Relaxed point defects in Cs8As21Sb3Mg32 (P4/mmm)

Each is one defect in a periodic cell, named by the atoms that it adds and removes. Nearby atoms may have rearranged, and its site needn't be the most stable one. Unless it was free, the lattice is the bulk crystal's, which may come from another functional.

Cs in place of one Sb atom (As21Cs9Mg32Sb2, charge +3, atomic moments summing to 0.2 μB), relaxed in r2SCAN:
64
Lattice="0 0 10.9237 12.755 0 0 0 12.755 0" pbc="T T T"
Cs 9.271 2.811 0.01
Cs 9.288 9.934 0.001
Cs 6.205 12.749 0
As 9.467 6.385 2.242
As 3.211 0.011 2.397
As 0.12 3.148 2.404
As 6.419 3.173 2.377
As 3.189 6.389 2.371
As 0.123 9.628 2.395
As 6.423 9.596 2.381
As 9.679 0.005 2.467
Mg 10.863 4.427 3.023
Mg 10.878 8.333 3.042
Mg 4.806 1.612 3.701
Mg 8.056 1.621 3.744
Mg 1.708 4.75 3.721
Mg 4.769 4.739 3.659
Mg 7.938 4.759 3.73
Mg 1.706 8.027 3.715
Mg 4.771 8.03 3.667
Mg 7.939 8.001 3.729
Mg 8.064 11.137 3.746
Mg 4.806 11.158 3.693
Mg 11.273 1.55 3.819
Mg 1.684 1.568 3.793
Mg 1.687 11.2 3.791
Mg 11.278 11.215 3.813
Sb 6.352 6.375 5.449
As 0.092 0.002 5.451
Sb 6.41 0 5.462
As 3.206 3.19 5.454
As 9.628 3.229 5.459
Cs 11.421 6.351 5.479
As 9.646 9.512 5.459
As 3.204 9.571 5.454
Mg 11.265 1.535 7.086
Mg 1.673 1.562 7.115
Mg 1.673 11.19 7.111
Mg 11.265 11.209 7.087
Mg 4.792 1.599 7.217
Mg 8.048 1.616 7.183
Mg 1.699 4.737 7.179
Mg 4.761 4.73 7.242
Mg 7.912 4.752 7.184
Mg 1.7 8.021 7.19
Mg 4.761 8.017 7.236
Mg 7.923 7.988 7.183
Mg 4.796 11.147 7.221
Mg 8.052 11.125 7.178
Mg 10.814 4.387 7.896
Mg 10.84 8.336 7.887
As 9.669 12.749 8.448
As 0.1 3.144 8.488
As 6.397 3.163 8.541
As 3.177 6.373 8.532
As 0.103 9.614 8.506
As 6.405 9.573 8.535
As 3.19 12.749 8.513
As 9.44 6.365 8.674
Cs 0.086 0.009 10.912
Cs 3.258 3.155 10.914
Cs 0.189 6.376 10.902
Cs 6.335 6.382 10.919
Cs 3.259 9.602 10.915

Cs in place of one Sb atom (As21Cs9Mg32Sb2, charge +1, atomic moments summing to 0.2 μB), relaxed in r2SCAN:
64
Lattice="0 0 10.9237 12.755 0 0 0 12.755 0" pbc="T T T"
Cs 9.27 2.827 0.006
Cs 6.184 12.749 0
As 9.459 6.384 2.221
As 3.22 0.008 2.414
As 0.163 3.179 2.429
As 6.392 3.161 2.354
As 3.204 6.39 2.356
As 0.162 9.588 2.425
As 6.402 9.609 2.364
As 9.704 12.744 2.442
Mg 10.805 4.353 2.971
Mg 10.841 8.374 3.012
Mg 4.743 4.735 3.635
Mg 4.746 8.035 3.647
Mg 4.814 1.616 3.717
Mg 8.102 1.647 3.7
Mg 7.94 4.734 3.694
Mg 7.938 8.013 3.695
Mg 8.098 11.115 3.718
Mg 4.817 11.155 3.717
Mg 1.704 1.598 3.796
Mg 11.281 1.563 3.796
Mg 1.653 4.862 3.85
Mg 1.708 11.166 3.796
Mg 11.294 11.196 3.8
Mg 1.648 7.908 3.855
Sb 6.369 6.373 5.449
As 0.1 0.002 5.455
Sb 6.464 0.009 5.458
As 3.244 3.179 5.454
As 9.619 3.211 5.459
Cs 11.244 6.341 5.469
As 9.631 9.529 5.459
As 3.247 9.587 5.456
Mg 1.646 4.857 7.047
Mg 1.696 1.596 7.115
Mg 11.277 1.559 7.106
Mg 1.643 7.903 7.055
Mg 1.698 11.158 7.114
Mg 11.283 11.197 7.114
Mg 4.804 1.607 7.196
Mg 8.092 1.645 7.212
Mg 7.923 4.736 7.217
Mg 7.925 8.007 7.216
Mg 4.81 11.149 7.198
Mg 8.091 11.108 7.207
Mg 4.74 4.728 7.267
Mg 4.736 8.026 7.261
Mg 10.781 4.344 7.943
Mg 10.808 8.387 7.911
As 0.146 3.181 8.468
As 0.148 9.578 8.487
As 9.693 12.75 8.471
As 3.205 12.752 8.498
As 6.38 3.154 8.556
As 3.194 6.374 8.552
As 6.386 9.592 8.552
As 9.439 6.377 8.695
Cs 0.112 0.011 10.914
Cs 3.229 3.217 10.913
Cs 0.208 6.377 10.904
Cs 6.327 6.381 10.917
Cs 3.229 9.539 10.92
Cs 9.294 9.912 10.922

Cs in place of one Sb atom (As21Cs9Mg32Sb2, charge -1, atomic moments summing to 0.2 μB), loosely relaxed in r2SCAN:
64
Lattice="0 0 10.9237 12.755 0 0 0 12.755 0" pbc="T T T"
Cs 6.39 0.084 0.019
Cs 3.22 3.131 0.041
Cs 0.002 0.083 0.053
Cs 9.807 9.782 0.05
Cs 2.973 9.818 0.267
As 9.85 6.306 2.137
As 6.396 9.743 2.199
As 6.352 3.116 2.309
As 0.033 3.062 2.433
As 9.63 12.743 2.427
As 3.234 6.268 2.473
Mg 5.488 7.358 2.529
As 0.09 9.59 2.507
As 3.102 12.716 2.486
Mg 8.229 8.044 3.12
Mg 7.766 5.124 3.345
Mg 11.115 4.648 3.65
Mg 11.248 7.922 3.637
Mg 4.724 1.597 3.673
Mg 8.029 1.694 3.659
Mg 1.683 4.621 3.721
Mg 4.668 11.021 3.717
Mg 8.013 11.145 3.679
Mg 11.177 1.526 3.821
Mg 1.85 8.039 3.796
Mg 11.151 11.103 3.808
Mg 1.553 1.509 3.859
Mg 4.965 4.721 3.955
Mg 1.551 11.177 3.957
As 9.574 3.134 5.396
Sb 0.038 6.297 5.43
As 9.489 9.465 5.393
Sb 6.346 12.718 5.449
As 3.128 3.074 5.489
As 12.682 12.694 5.548
Cs 5.926 7.956 5.567
As 3.051 9.694 5.642
Mg 7.759 4.717 6.782
Mg 11.142 1.531 7.127
Mg 11.075 4.625 7.111
Mg 4.817 4.716 7.063
Mg 1.53 1.528 7.182
Mg 8.021 1.625 7.196
Mg 1.607 4.637 7.195
Mg 1.558 7.945 7.227
Mg 11.123 7.894 7.15
Mg 11.08 11.049 7.189
Mg 7.991 11.199 7.207
Mg 4.682 1.612 7.264
Mg 1.529 11.114 7.314
Mg 4.669 11.236 7.29
Mg 8.339 8.347 7.782
Mg 4.261 8.445 8.169
As 9.44 6.189 8.349
As 6.376 3.117 8.497
As 12.697 3.124 8.509
As 3.185 6.225 8.53
As 9.583 12.754 8.519
As 3.084 0.039 8.635
As 12.664 9.474 8.57
As 6.387 9.719 8.739
Cs 6.563 5.999 10.565
Cs 9.615 3.087 10.874
Cs 0.123 6.288 10.908

Cs in place of one Sb atom (As21Cs9Mg32Sb2, charge -3, atomic moments summing to 0.2 μB), loosely relaxed in r2SCAN:
64
Lattice="0 0 10.9237 12.755 0 0 0 12.755 0" pbc="T T T"
Cs 12.694 0.072 0.008
Cs 9.644 3.12 0.002
Cs 2.876 9.941 0.387
As 6.403 3.105 2.325
As 9.676 6.355 2.296
As 6.385 9.691 2.306
As 9.61 0.035 2.423
As 3.113 0.065 2.397
As 12.734 3.142 2.422
As 3.086 6.364 2.355
As 12.701 9.65 2.382
Mg 5.441 7.321 2.555
Mg 8.083 7.994 3.591
Mg 11.184 7.984 3.645
Mg 4.766 1.581 3.67
Mg 8.031 1.697 3.722
Mg 1.607 4.726 3.693
Mg 4.782 4.676 3.679
Mg 11.066 4.723 3.705
Mg 7.638 5.142 3.695
Mg 1.713 8.15 3.711
Mg 4.607 11.043 3.707
Mg 8.01 11.157 3.676
Mg 1.584 1.612 3.796
Mg 11.177 1.581 3.833
Mg 11.136 11.168 3.783
Mg 1.468 11.286 3.778
As 3.18 3.114 5.419
As 9.609 3.139 5.449
As 9.62 9.56 5.396
As 2.872 9.874 5.389
As 12.718 0.027 5.496
Sb 0.074 6.389 5.471
Sb 6.356 12.67 5.484
Cs 5.169 7.655 5.623
Mg 7.926 4.792 6.908
Mg 1.617 1.548 7.149
Mg 11.184 1.557 7.12
Mg 4.916 4.574 7.073
Mg 8.193 7.843 7.079
Mg 11.198 11.119 7.138
Mg 8.074 1.583 7.184
Mg 1.674 4.651 7.178
Mg 11.156 4.663 7.163
Mg 8.094 11.068 7.181
Mg 4.768 1.54 7.273
Mg 11.205 7.968 7.255
Mg 1.792 8.111 7.316
Mg 4.634 10.961 7.338
Mg 1.602 11.142 7.285
As 0.017 3.111 8.498
As 6.472 3.07 8.528
As 3.299 6.111 8.485
As 9.661 6.254 8.51
As 6.65 9.441 8.52
As 9.636 12.716 8.495
As 3.155 0.036 8.608
As 12.711 9.57 8.587
Mg 4.332 8.414 8.699
Cs 6.775 6.015 10.613
Cs 3.241 3.141 10.916
Cs 0.083 6.329 10.865
Cs 9.62 9.564 10.899
Cs 6.436 12.747 10.9

Mg in place of one As atom (As20Cs8Mg33Sb3, charge +3), relaxed in r2SCAN:
64
Lattice="0 0 10.9237 12.755 0 0 0 12.755 0" pbc="T T T"
Mg 3.176 6.334 1.017
As 6.337 3.244 2.334
As 6.333 9.528 2.349
As 3.149 0.006 2.423
As 9.608 0.01 2.365
As 0.04 3.193 2.388
As 9.58 6.386 2.434
As 0.046 9.576 2.376
Mg 4.755 1.609 3.671
Mg 8.015 1.632 3.665
Mg 11.173 1.587 3.743
Mg 11.134 4.743 3.72
Mg 8.006 4.757 3.709
Mg 8.005 8.01 3.71
Mg 11.138 8.024 3.715
Mg 8.014 11.135 3.656
Mg 4.752 11.159 3.674
Mg 11.169 11.182 3.746
Mg 1.568 1.559 3.763
Mg 1.571 11.202 3.765
Mg 1.537 4.607 3.893
Mg 4.838 4.629 3.882
Mg 1.544 8.144 3.875
Mg 4.85 8.146 3.904
Sb 6.384 0.002 5.41
As 12.745 -0.001 5.418
As 9.569 3.176 5.42
As 9.571 9.58 5.415
As 3.183 3.273 5.523
Sb 0.118 6.379 5.519
Sb 6.269 6.374 5.537
As 3.179 9.488 5.527
Mg 1.538 1.583 7.111
Mg 11.149 1.558 7.112
Mg 1.532 11.168 7.119
Mg 11.15 11.186 7.109
Mg 4.778 1.623 7.181
Mg 8.023 1.6 7.186
Mg 7.999 4.695 7.206
Mg 11.131 4.692 7.173
Mg 8.003 8.049 7.199
Mg 11.129 8.053 7.174
Mg 4.784 11.127 7.183
Mg 8.022 11.145 7.181
Mg 1.608 4.735 7.44
Mg 1.611 8.012 7.435
Mg 4.759 4.747 7.464
Mg 4.759 7.996 7.464
As 9.577 6.371 8.421
As 3.148 12.752 8.396
As 12.708 3.107 8.528
As 12.706 9.632 8.526
As 9.594 12.747 8.482
As 6.408 3.129 8.574
As 6.413 9.611 8.571
As 3.169 6.367 8.954
Cs 3.158 2.688 10.846
Cs 6.865 6.399 10.847
Cs 3.166 10.058 10.84
Cs 6.509 0.004 10.877
Cs 12.651 0.004 10.884
Cs 9.6 3.066 10.893
Cs 12.288 6.388 10.851
Cs 9.601 9.709 10.886

Mg in place of one As atom (As20Cs8Mg33Sb3, charge +5), relaxed in r2SCAN:
64
Lattice="0 0 10.9237 12.755 0 0 0 12.755 0" pbc="T T T"
Cs 9.604 3.057 0.001
Cs 3.17 9.672 0.001
Cs 6.585 12.6 0
Cs 12.579 12.609 0.009
As 6.49 3.105 2.236
As 12.659 3.043 2.338
As 6.412 9.583 2.345
As 9.582 6.338 2.375
As 12.719 9.599 2.373
As 3.13 12.693 2.382
As 9.593 12.707 2.437
As 3.18 6.327 2.678
Mg 5.038 4.775 3.345
Mg 4.918 1.44 3.379
Mg 1.352 4.75 3.392
Mg 1.401 1.376 3.562
Mg 8.049 1.568 3.728
Mg 8.068 4.692 3.675
Mg 11.064 4.674 3.7
Mg 8.031 7.98 3.663
Mg 11.104 7.987 3.682
Mg 1.502 8.104 3.675
Mg 4.874 8.099 3.666
Mg 4.747 11.096 3.699
Mg 8.017 11.106 3.743
Mg 11.107 1.511 3.823
Mg 1.556 11.116 3.783
Mg 11.142 11.125 3.787
Sb 6.289 0.029 5.459
As 9.557 3.143 5.461
Sb 0.06 6.264 5.46
Sb 6.306 6.258 5.455
Mg 3.18 6.393 5.457
As 3.174 9.453 5.461
As 9.559 9.501 5.458
As 0.025 12.724 5.466
Mg 11.094 1.497 7.11
Mg 1.541 11.1 7.147
Mg 11.13 11.112 7.138
Mg 8.041 1.555 7.195
Mg 8.054 4.675 7.239
Mg 11.057 4.663 7.219
Mg 8.019 7.97 7.248
Mg 11.089 7.972 7.231
Mg 1.495 8.09 7.249
Mg 4.863 8.086 7.246
Mg 4.735 11.084 7.216
Mg 8.003 11.093 7.174
Mg 1.387 1.36 7.376
Mg 4.903 1.418 7.543
Mg 1.343 4.732 7.526
Mg 5.024 4.749 7.554
As 3.174 6.307 8.238
As 9.562 6.319 8.536
As 12.699 9.575 8.549
As 3.115 12.672 8.543
As 9.575 12.686 8.488
As 12.644 3.03 8.588
As 6.395 9.566 8.569
As 6.471 3.083 8.683
Cs 3.107 2.964 10.921
Cs 6.614 6.454 10.913
Cs 12.517 6.464 10.916
Cs 9.573 9.606 10.917

Mg in place of one Cs atom (As21Cs7Mg33Sb3, charge +1), loosely relaxed in r2SCAN:
64
Lattice="0 0 10.9237 12.755 0 0 0 12.755 0" pbc="T T T"
Cs 12.505 0.008 0.005
Cs 3.056 2.752 0.021
Cs 9.413 3.369 -0.001
Cs 12.621 6.373 0.009
Cs 9.419 9.386 0.002
As 3.256 6.387 2.334
As 6.394 9.585 2.347
As 9.611 0.009 2.418
As 0.021 3.143 2.41
As 6.39 3.181 2.36
As 9.647 6.382 2.415
As 0.018 9.624 2.409
As 3.165 0.006 2.456
Mg 4.769 1.628 3.714
Mg 8.029 1.63 3.705
Mg 1.65 4.686 3.679
Mg 4.835 4.729 3.695
Mg 11.171 4.736 3.731
Mg 8.036 4.76 3.661
Mg 4.84 8.035 3.69
Mg 8.034 8.001 3.659
Mg 11.173 8.024 3.732
Mg 1.649 8.078 3.674
Mg 4.771 11.134 3.703
Mg 8.029 11.134 3.701
Mg 1.579 1.572 3.799
Mg 11.174 1.585 3.782
Mg 1.579 11.19 3.795
Mg 11.171 11.179 3.78
As 0.004 -0.001 5.464
As 3.206 3.227 5.463
As 9.593 3.183 5.462
Sb 0.142 6.375 5.459
Sb 6.392 6.378 5.463
As 3.209 9.53 5.459
As 9.589 9.566 5.462
Sb 6.389 12.753 5.46
Mg 1.566 1.569 7.134
Mg 11.16 1.573 7.148
Mg 1.565 11.18 7.129
Mg 11.163 11.167 7.146
Mg 4.759 1.618 7.213
Mg 8.02 1.617 7.22
Mg 4.829 4.722 7.234
Mg 11.163 4.73 7.191
Mg 4.823 8.025 7.223
Mg 11.162 8.012 7.191
Mg 1.64 8.068 7.245
Mg 4.756 11.13 7.21
Mg 8.017 11.121 7.22
Mg 1.636 4.677 7.253
Mg 8.025 4.747 7.264
Mg 8.024 7.993 7.269
As 0.001 3.134 8.519
As 9.635 6.369 8.506
As 0.006 9.604 8.514
As 9.596 12.743 8.507
As 3.148 12.752 8.466
As 6.379 3.162 8.566
As 3.239 6.372 8.589
As 6.37 9.575 8.569
Cs 6.528 0.002 10.919
Mg 4.239 6.418 10.918
Cs 3.032 10.035 10.908

One interstitial Mg atom (As42Cs16Mg65Sb6, charge +2), relaxed in r2SCAN:
129
Lattice="0 12.755 -10.9237 12.755 0 -10.9237 -12.755 0 -10.9237" pbc="T T T"
Mg -1.589 11.184 -29.001
Mg 1.559 11.153 -28.968
As 3.191 9.577 -27.31
Mg 1.559 11.151 -25.653
Mg -1.604 8.038 -25.579
Mg -4.748 11.152 -25.56
Mg -1.59 11.181 -25.621
Mg 1.629 8.008 -25.54
Mg 4.721 11.096 -25.53
As 0.018 3.15 -24.266
As -0.001 9.606 -24.269
As -3.132 6.426 -24.182
As 3.185 6.375 -24.22
As -6.378 9.585 -24.228
As 6.378 9.569 -24.229
As 3.101 12.71 -24.226
As 9.656 12.707 -24.224
Cs -3.148 9.59 -21.852
Cs -6.379 12.69 -21.917
Cs -3.093 3.167 -21.778
Cs -6.38 6.444 -21.788
Cs 0 6.399 -21.849
Cs 3.147 9.59 -21.847
Cs 0.001 12.738 -21.85
Cs 6.376 12.691 -21.78
As -3.187 6.377 -19.478
As 3.131 6.426 -19.513
As -6.378 9.569 -19.467
As 6.376 9.587 -19.47
As -9.655 12.711 -19.471
As -3.099 12.708 -19.471
As -0.019 3.153 -19.431
As 0 9.606 -19.428
Mg 4.618 1.521 -18.186
Mg -7.996 4.752 -18.165
Mg -4.76 4.751 -18.166
Mg 1.573 4.766 -18.176
Mg 4.636 4.869 -18.2
Mg 8.118 4.869 -18.202
Mg -11.125 8.011 -18.154
Mg -8 7.987 -18.152
Mg -4.756 7.986 -18.15
Mg -1.631 8.01 -18.158
Mg 4.732 8.044 -18.183
Mg 8.023 8.045 -18.181
Mg -8.033 11.098 -18.167
Mg -4.721 11.096 -18.167
Mg -4.749 1.635 -18.149
Mg -1.607 1.588 -18.059
Mg 1.53 1.561 -18.096
Mg -1.648 4.745 -18.136
Mg 1.604 8.039 -18.118
Mg 11.151 8.039 -18.118
Mg 1.589 11.183 -18.079
Mg 4.747 11.155 -18.138
Mg 8.009 11.154 -18.137
Mg -1.558 11.153 -18.043
Sb -6.379 0.018 -16.387
As -0.003 0.01 -16.387
Sb 6.379 0.026 -16.386
As -3.197 3.187 -16.387
As 3.223 3.188 -16.387
Mg 6.387 3.178 -16.386
As 9.526 3.187 -16.385
Sb -6.378 6.367 -16.386
Sb -0.007 6.374 -16.387
Sb 6.378 6.36 -16.386
As -3.189 9.577 -16.386
As 3.191 9.574 -16.387
As 9.561 9.574 -16.387
Mg -1.608 1.586 -14.714
Mg 1.528 1.558 -14.676
Mg 1.602 8.036 -14.655
Mg -1.56 11.149 -14.729
Mg 1.588 11.181 -14.694
Mg 4.618 1.519 -14.588
Mg 8.134 1.514 -14.58
Mg -8.008 1.632 -14.623
Mg -4.751 1.631 -14.623
Mg -11.109 4.742 -14.637
Mg -7.998 4.749 -14.609
Mg -4.76 4.749 -14.607
Mg -1.649 4.741 -14.639
Mg 1.571 4.765 -14.597
Mg 11.18 4.764 -14.597
Mg 4.632 4.865 -14.578
Mg 8.118 4.867 -14.57
Mg -8.001 7.985 -14.621
Mg -4.757 7.983 -14.621
Mg -1.632 8.008 -14.616
Mg 4.731 8.042 -14.591
Mg 8.022 8.042 -14.591
Mg -4.721 11.095 -14.606
Mg 4.746 11.152 -14.637
As 6.376 3.184 -13.607
As -9.599 0.005 -13.339
As -3.157 0.005 -13.34
As -6.378 3.183 -13.273
As -0.018 3.152 -13.342
As -3.185 6.375 -13.295
As 3.132 6.425 -13.261
As 0.001 9.604 -13.345
Cs -9.662 3.167 -10.995
Cs -3.094 3.166 -10.996
Cs -6.379 6.445 -10.989
Cs 3.095 3.168 -10.857
Cs 0 6.398 -10.925
Cs -3.147 9.589 -10.922
Cs 3.148 9.588 -10.928
Cs 0 12.737 -10.924
As 6.376 3.184 -8.576
As -3.134 6.427 -8.592
As 3.183 6.377 -8.553
As 3.155 0.008 -8.51
As 9.597 0.007 -8.509
As 0.016 3.152 -8.507
As -0.002 9.606 -8.503
As -6.378 3.184 -8.243
Mg -4.618 1.517 -7.266
Mg -1.574 4.767 -7.253
Mg -1.531 1.56 -7.173
Mg 4.748 1.635 -7.226
Mg 1.646 4.744 -7.211
Mg 1.607 1.589 -7.135
As 0.002 0.008 -5.462
As 3.195 3.185 -5.462
Sb 0.005 6.373 -5.462
Mg -1.532 1.558 -3.752
Mg 1.605 1.585 -3.79

One Mg vacancy (As42Cs16Mg63Sb6, charge -2), relaxed in r2SCAN:
127
Lattice="0 12.755 -10.9237 12.755 0 -10.9237 -12.755 0 -10.9237" pbc="T T T"
Mg -1.568 11.187 -28.996
Mg 1.604 11.222 -29.03
As -3.164 9.591 -27.338
As -0.008 12.747 -27.314
Mg -1.581 11.173 -25.659
Mg -1.636 8.013 -25.578
Mg 1.621 8.015 -25.592
Mg -4.741 11.118 -25.578
Mg 4.757 11.149 -25.585
Mg 1.586 11.173 -25.644
As 0.006 3.16 -24.298
As -3.179 6.376 -24.256
As 3.188 6.379 -24.28
As -6.377 9.574 -24.255
As -0.001 9.598 -24.296
As 6.384 9.58 -24.254
As 3.155 12.727 -24.257
As -3.155 12.753 -24.296
Cs 0.033 6.377 -21.852
Cs -3.162 9.592 -21.879
Cs 3.164 9.557 -21.862
Cs -0.009 12.746 -21.866
Cs 6.374 12.742 -21.88
Cs 3.26 3.256 -21.769
Cs 6.301 6.302 -21.776
As 3.087 6.494 -19.66
As -3.152 6.386 -19.482
As 6.387 9.549 -19.489
As -6.37 9.603 -19.482
As -3.109 12.721 -19.45
As 0.088 3.179 -19.407
As -0.035 9.647 -19.45
As 3.159 12.744 -19.441
Mg 7.824 4.738 -18.262
Mg 4.737 7.825 -18.261
Mg 1.628 8.025 -18.262
Mg -4.72 1.627 -18.155
Mg 4.778 1.916 -18.173
Mg -7.993 4.762 -18.18
Mg -4.716 4.758 -18.175
Mg -1.54 4.764 -18.163
Mg 1.918 4.778 -18.173
Mg -11.128 8.035 -18.155
Mg -7.997 8.039 -18.175
Mg -4.733 8.022 -18.184
Mg 11.116 8.021 -18.188
Mg 4.739 11.065 -18.16
Mg 8.021 11.116 -18.187
Mg -7.992 11.215 -18.163
Mg -1.532 1.604 -18.106
Mg -1.6 8.025 -18.144
Mg 7.985 7.986 -18.134
Mg -4.73 11.155 -18.144
Mg -1.576 11.179 -18.068
Mg 1.577 11.169 -18.079
Mg 1.618 1.618 -17.994
Sb 6.38 0.04 -16.413
As -3.163 3.186 -16.415
Sb -6.364 6.391 -16.419
Sb 0.041 6.38 -16.413
Sb 6.368 6.368 -16.432
As -9.569 9.591 -16.415
As -3.178 9.577 -16.393
As 3.174 9.572 -16.413
Sb 6.384 12.745 -16.422
As 3.125 3.124 -16.3
Mg 4.738 4.736 -14.764
Mg -8.008 1.621 -14.665
Mg -4.739 1.62 -14.668
Mg -1.58 1.585 -14.721
Mg 1.585 1.583 -14.694
Mg 8.01 1.64 -14.661
Mg -11.133 4.746 -14.665
Mg 11.115 4.736 -14.664
Mg -7.998 4.756 -14.664
Mg -1.604 4.755 -14.661
Mg 7.981 4.772 -14.683
Mg -1.597 8.005 -14.666
Mg 1.642 8.008 -14.661
Mg 4.773 7.98 -14.683
Mg 7.973 7.972 -14.686
Mg 4.737 11.114 -14.663
Mg -4.749 11.157 -14.666
Mg -1.577 11.177 -14.714
Mg 1.595 11.167 -14.739
Mg 4.72 1.628 -14.645
Mg 1.63 4.719 -14.645
Mg -4.738 4.758 -14.645
Mg -7.996 8.016 -14.645
Mg -4.739 8.014 -14.631
As -9.594 0.005 -13.374
As 9.611 0.009 -13.363
As -6.374 3.186 -13.356
As 0.01 9.609 -13.363
As -0.026 3.153 -13.334
As 6.373 3.197 -13.339
As -3.173 6.382 -13.33
As 3.199 6.371 -13.339
Cs 3.178 3.178 -10.972
Cs 9.611 3.185 -10.962
Cs -0.013 6.374 -10.956
Cs 6.377 6.377 -10.989
Cs -3.191 9.564 -10.952
Cs 3.185 9.611 -10.962
Cs -12.71 0.045 -10.937
Cs -6.378 0.031 -10.929
Cs -3.199 3.164 -10.939
As -6.262 3.088 -8.736
As 6.393 3.187 -8.56
As -3.207 6.388 -8.565
As 3.187 6.394 -8.561
As 9.623 0.013 -8.525
As -9.576 0.087 -8.484
As -0.012 3.16 -8.518
As 0.013 9.623 -8.525
Mg -4.73 1.629 -7.339
Mg -1.586 1.577 -7.155
Mg 1.582 1.582 -7.172
Mg 4.753 1.615 -7.245
Mg -1.691 4.74 -7.237
Mg 1.614 4.753 -7.245
As 0.009 0.009 -5.473
As -3.182 3.174 -5.489
As 3.184 3.184 -5.501
Sb -0.01 6.383 -5.498
Mg -1.588 1.594 -3.816
Mg 1.582 1.581 -3.799
